Relaxed surfaces of SbO2F (P21/c)

Miller indices refer to the conventional cell with roughly a = 7.7 Å, b = 4.8 Å, c = 5.5 Å, beta = 95.9°. A slab's termination, or an adsorbate's site, needn't be the most stable one. Unless it was free, the lattice is the bulk crystal's, which may come from another functional.

A (100) slab (8 F, 16 O and 8 Sb atoms), relaxed in r2SCAN:
32
Lattice="4.7637 0 0 0 5.4744 0 0 0 27.8537" pbc="T T F"
F 1.469 1.285 7.141
F 0.912 4.023 7.141
O 3.891 2.217 8.14
O 3.255 4.955 8.14
Sb 2.446 1.095 8.705
Sb 4.699 3.833 8.705
O 1.513 2.73 9.545
O 0.869 5.467 9.545
O 3.25 1.16 10.623
O 3.895 3.898 10.623
Sb 0.067 0.057 11.463
Sb 2.315 2.794 11.463
O 0.866 1.678 12.022
O 1.516 4.415 12.022
F 3.295 2.6 13.028
F 3.85 5.337 13.028
F 1.469 0.485 14.825
F 0.913 3.223 14.825
O 3.898 1.407 15.832
O 3.247 4.144 15.832
Sb 2.448 0.291 16.39
Sb 4.697 3.028 16.39
O 1.513 1.925 17.23
O 0.869 4.662 17.23
O 3.251 0.355 18.308
O 3.895 3.093 18.308
Sb 2.317 1.99 19.148
Sb 0.064 4.727 19.148
O 0.873 0.868 19.714
O 1.509 3.605 19.714
F 3.294 1.8 20.713
F 3.851 4.537 20.713
